Relaxed structures from a DFT study of these cases:
- tetraisopropoxohafnium adsorbed on a full inhibitor layer of acetic acid (bound by AcOH + OH* → C2H3O2* + H2O; 3.4 per nm²) on amorphous SiO2 with 4.1 OH per nm²
- the reaction [C2H3O2]* + Hf(OiPr)4 → OiPr* + [C2H3O2]Hf(OiPr)3 (Hf(OiPr)4 = tetraisopropoxohafnium) at a full inhibitor layer of acetic acid (bound by AcOH + OH* → C2H3O2* + H2O; 3.4 per nm²) on amorphous SiO2 with 4.1 OH per nm²
- the reaction O-H* + Hf(OiPr)4 → O-Hf(OiPr)3* + iPrOH (Hf(OiPr)4 = tetraisopropoxohafnium) at a full inhibitor layer of acetic acid (bound by AcOH + OH* → C2H3O2* + H2O; 3.4 per nm²) on amorphous SiO2 with 4.1 OH per nm²
- tetraisopropoxohafnium adsorbed on a full inhibitor layer of acetic acid (bound by AcOH + OH* → C2H3O2* + H2O; 3.4 per nm²), less one molecule per cell, on amorphous SiO2 with 4.1 OH per nm²
- the reaction O-H* + Hf(OiPr)4 → O-Hf(OiPr)3* + iPrOH (Hf(OiPr)4 = tetraisopropoxohafnium) at a full inhibitor layer of acetic acid (bound by AcOH + OH* → C2H3O2* + H2O; 3.4 per nm²), less one molecule per cell, on amorphous SiO2 with 4.1 OH per nm²
- the reaction [C2H3O2]* + Hf(OiPr)4 → OiPr* + [C2H3O2]Hf(OiPr)3 (Hf(OiPr)4 = tetraisopropoxohafnium) at a full inhibitor layer of acetic acid (bound by AcOH + OH* → C2H3O2* + H2O; 3.4 per nm²), less one molecule per cell, on amorphous SiO2 with 4.1 OH per nm²

They can include metastable forms and reference structures, such as a clean host or a free molecule. Learned potentials proposed many of the starting structures, and made any amorphous part.

A slab (C20H48HfO68Si29), relaxed in r2SCAN+rVV10 with the first 34 atoms held:
166
Lattice="12.0481 0 0 -0.1842 12.0409 0 0 0 30" pbc="T T F"
H 6.495 8.504 6
H 1.397 2.37 6.221
H 5.891 4.253 6.189
H 11.44 11.547 6.236
O 0.269 11.591 6.618
O 0.771 2.226 6.933
O 8.161 3.645 7.092
H 10.633 4.226 7.212
Si 6.606 3.958 7.436
Si 6.571 8.685 7.449
Si 0.771 0.764 7.654
O 7.192 10.182 7.744
H 2.94 4.14 7.884
Si 9.444 3.98 8.027
O 5.941 2.668 8.148
O 7.549 7.546 8.092
O 5.076 8.57 8.086
O 2.237 0.405 8.21
O 6.488 5.182 8.481
O 9.145 0.083 8.704
O 11.695 0.874 8.784
O 9.067 5.368 8.81
O 3.884 10.753 8.875
O 9.703 2.679 8.951
Si 7.654 6.183 8.968
Si 7.948 10.878 9.001
Si 3.326 0.06 9.346
Si 10.2 1.178 9.301
Si 4.285 9.267 9.312
O 8.806 9.659 9.647
O 2.968 8.441 9.835
O 6.863 11.426 10.101
O 5.329 9.28 10.562
O 2.308 11.819 10.685
Si 3.002 4.301 9.334
O 2.986 5.894 9.488
O 4.475 1.167 9.667
Si 5.358 2.525 9.661
O 4.376 3.753 9.987
O 1.8 3.582 10.155
O 7.308 6.471 10.517
Si 2.84 7.029 10.602
O 6.553 2.679 10.771
O 10.327 1.074 10.903
Si 9.225 9.492 11.211
O 1.419 6.787 11.348
O 10.714 10.007 11.476
O 11.755 3.237 11.58
O 4.143 7.041 11.588
Si 1.327 3.305 11.684
O 9.021 7.979 11.725
Si 7.109 11.47 11.711
Si 10.499 2.299 11.947
O 9.078 3.149 11.862
Si 7.667 7.124 11.944
Si 4.963 8.419 11.922
O 7.894 0.877 12.031
Si 7.593 2.447 11.987
Si 2.018 0.286 12.141
O 8.22 10.388 12.091
O 1.997 1.919 12.225
O 0.332 11.818 12.343
O 6.414 8.003 12.511
O 1.747 4.558 12.651
Si 1.208 6.098 12.82
Si 11.458 10.582 12.794
O 5.89 11.238 12.751
O 3.975 9.254 12.881
O 7.95 5.984 13.038
O 0.302 9.335 13.298
O 2.758 11.618 13.266
O 10.768 1.762 13.428
O 7.067 2.837 13.478
O 11.766 6.047 13.463
H 9.279 3.884 13.574
O 1.971 7.174 13.781
O 10.417 11.205 13.883
H 5.58 4.838 13.972
Si 3.348 10.277 13.977
H 5.469 6.58 14.11
Si 1.153 8.468 14.382
Si 5.906 11.342 14.396
Si 10.267 0.647 14.499
O 9.249 4.239 14.475
Si 8.59 5.713 14.493
C 5.292 5.649 14.646
O 8.684 0.969 14.677
O 6.121 0.846 14.815
Si 7.359 1.878 14.787
H 4.248 5.563 14.929
O 9.721 6.786 14.911
O 2.269 9.508 14.908
O 7.165 10.426 14.931
Si 11.318 6.464 15.008
O 4.539 10.725 14.954
H 2.175 3.008 15.073
H 3.848 2.441 15.269
O 0.059 7.849 15.396
O 7.47 5.83 15.684
H 9.468 9.564 15.737
C 2.921 2.685 15.796
O 11.003 0.766 15.917
C 6.155 5.627 15.856
O 7.263 2.779 16.14
O 11.708 5.352 16.075
C 7.632 10.524 16.218
H 2.6 1.78 16.312
H 10.362 3.848 16.424
O 2.911 4.98 16.526
H 8.258 8.517 16.45
C 8.692 9.518 16.502
H 10.491 1.259 16.58
C 3.211 3.77 16.785
H 5.409 8.774 16.834
H 0.53 3.046 17.048
C 11.001 4.504 17.014
O 5.763 5.479 16.992
O 7.202 11.347 16.982
C 7.882 2.529 17.344
O 9 2.084 17.4
H 9.393 5.916 17.437
H 3.313 9.982 17.427
H 9.112 9.688 17.488
C -0.017 3.676 17.748
O 3.804 3.506 17.873
H 0.584 7.229 17.92
O 4.18 7.556 17.91
C 4.994 8.7 17.856
C 10.152 5.333 17.961
H 4.75 10.844 18.006
C 4.153 9.938 18.121
H 0.688 4.314 18.283
H 6.05 2.449 18.408
Hf 3.898 5.709 18.423
C 7.038 2.904 18.5
H 11.526 3.026 18.465
H 6.859 3.983 18.491
H 10.777 6.014 18.539
H 6.747 7.694 18.639
H 9.639 4.665 18.657
H 1.671 8.388 18.688
C 6.14 8.577 18.849
H 6.771 9.467 18.825
C 0.832 7.712 18.866
H 3.761 9.902 19.141
H -0.027 8.3 19.198
H 7.529 2.608 19.422
O 2.248 5.851 19.404
O 5.173 5.351 19.823
C 1.22 6.673 19.906
H 5.732 8.467 19.858
H 0.355 6.025 20.113
H 7.734 5.36 20.42
H 5.854 3.811 20.964
C 5.713 4.9 21.037
H 2.539 7.944 21.03
C 1.664 7.314 21.211
C 7.068 5.554 21.262
H 6.948 6.635 21.357
H 0.869 7.936 21.627
H 1.932 6.553 21.943
H 3.78 4.72 21.974
C 4.747 5.185 22.175
H 7.538 5.175 22.172
H 4.595 6.262 22.272
H 5.133 4.799 23.121

A slab (C9H24O63Si29), relaxed in r2SCAN+rVV10 with the first 34 atoms held:
125
Lattice="12.0481 0 0 -0.1842 12.0409 0 0 0 30" pbc="T T F"
H 6.495 8.504 6
H 1.397 2.37 6.221
H 5.891 4.253 6.189
H 11.44 11.547 6.235
O 0.269 11.591 6.618
O 0.771 2.226 6.933
O 8.161 3.645 7.092
H 10.633 4.226 7.212
Si 6.606 3.958 7.436
Si 6.571 8.685 7.449
Si 0.771 0.764 7.654
O 7.192 10.182 7.744
H 2.94 4.14 7.884
Si 9.444 3.98 8.027
O 5.941 2.668 8.148
O 7.549 7.546 8.092
O 5.076 8.57 8.086
O 2.237 0.405 8.21
O 6.488 5.182 8.481
O 9.145 0.083 8.704
O 11.695 0.874 8.784
O 9.067 5.368 8.81
O 3.884 10.753 8.875
O 9.703 2.679 8.951
Si 7.654 6.183 8.968
Si 7.948 10.878 9.001
Si 3.326 0.06 9.346
Si 10.2 1.178 9.301
Si 4.285 9.267 9.312
O 8.806 9.659 9.647
O 2.968 8.441 9.835
O 6.863 11.426 10.101
O 5.329 9.28 10.562
O 2.308 11.819 10.685
Si 3.005 4.299 9.332
O 3.013 5.894 9.47
O 4.476 1.163 9.665
Si 5.36 2.52 9.661
O 4.373 3.744 9.991
O 1.793 3.6 10.153
O 7.314 6.463 10.522
Si 2.852 7.025 10.582
O 6.551 2.67 10.772
O 10.319 1.072 10.903
Si 9.209 9.484 11.214
O 1.414 6.796 11.293
O 10.695 10.015 11.467
O 11.742 3.23 11.569
O 4.139 7.037 11.586
Si 1.312 3.311 11.677
O 9.012 7.973 11.737
Si 7.101 11.471 11.713
Si 10.48 2.303 11.942
O 9.066 3.156 11.857
Si 4.964 8.413 11.921
O 7.896 0.874 12.038
Si 7.59 2.445 11.991
Si 7.665 7.102 11.96
Si 2.007 0.296 12.134
O 8.201 10.376 12.094
O 1.996 1.93 12.215
O 0.31 11.851 12.319
O 6.404 7.979 12.52
O 1.698 4.578 12.641
Si 1.163 6.12 12.754
Si 11.444 10.61 12.771
O 5.879 11.247 12.753
O 3.97 9.251 12.875
O 7.95 5.962 13.057
O 11.689 6.141 13.319
O 0.312 9.374 13.26
O 2.73 11.608 13.262
O 10.736 1.782 13.434
O 7.056 2.825 13.479
H 9.341 3.86 13.745
O 1.924 7.169 13.752
O 10.405 11.219 13.869
Si 3.336 10.273 13.968
H 5.632 4.626 14.143
H 5.244 6.335 14.069
Si 1.128 8.483 14.343
Si 5.889 11.345 14.399
Si 10.248 0.653 14.498
Si 8.524 5.713 14.549
O 9.155 4.223 14.62
O 8.667 0.974 14.7
C 5.228 5.46 14.719
O 6.104 0.846 14.827
Si 7.339 1.878 14.795
Si 11.292 6.492 14.886
O 9.694 6.77 14.928
O 2.261 9.489 14.897
O 7.148 10.429 14.936
H 4.206 5.253 15.024
O 4.52 10.722 14.952
O 0.006 7.876 15.338
O 7.403 5.919 15.71
H 9.435 9.556 15.742
O 11.798 5.261 15.775
O 10.989 0.753 15.916
C 6.061 5.728 15.929
O 7.212 2.78 16.155
C 7.598 10.514 16.23
H 8.232 8.51 16.468
C 8.664 9.512 16.511
H 10.502 1.303 16.553
H 0.238 2.936 16.783
H 10.335 4.456 16.964
O 5.647 5.817 17.048
O 7.15 11.318 17.003
C 11.35 4.848 17.086
O 9.099 2.308 17.3
C 7.977 2.751 17.281
C 0.214 3.728 17.531
H 9.088 9.692 17.495
H 1.23 4.103 17.676
H 10.651 6.803 17.72
C 11.341 6.021 18.047
H 0.291 6.453 18.134
H 7.026 4.391 18.229
C 7.271 3.349 18.445
H 11.906 3.306 18.471
H 6.322 2.833 18.593
H 11.018 5.686 19.034
H 7.891 3.271 19.332

A molecule (C11H24HfO5), relaxed in r2SCAN+rVV10:
41
C11H24HfO5
C -1.409 -2.841 -3.92
C -1.094 -1.92 -2.791
O -1.644 -0.784 -2.686
O -0.249 -2.266 -1.897
H -0.491 -3.063 -4.465
H -2.146 -2.403 -4.585
H -1.775 -3.786 -3.517
Hf -0.513 -0.367 -0.804
C -1.98 0.646 2.553
C -2.837 0.457 1.313
C -3.436 1.764 0.822
O -2.067 -0.122 0.286
H -2.571 1.049 3.378
H -1.164 1.342 2.339
H -1.545 -0.304 2.866
H -3.65 -0.244 1.544
H -4.029 1.597 -0.077
H -2.638 2.47 0.582
H -4.077 2.21 1.586
C 1.01 2.938 0.14
C 1.121 2.37 -1.265
C 2.532 1.901 -1.578
O 0.219 1.295 -1.416
H 1.294 2.174 0.869
H -0.015 3.251 0.345
H 1.667 3.8 0.268
H 0.829 3.142 -1.989
H 2.83 1.131 -0.863
H 2.581 1.48 -2.583
H 3.241 2.729 -1.514
C 1.193 -2.139 2.486
C 1.673 -1.908 1.062
C 3.103 -1.394 1.019
O 0.823 -0.984 0.428
H 0.162 -2.495 2.486
H 1.236 -1.205 3.049
H 1.816 -2.88 2.991
H 1.62 -2.856 0.509
H 3.424 -1.247 -0.013
H 3.785 -2.101 1.496
H 3.171 -0.438 1.543
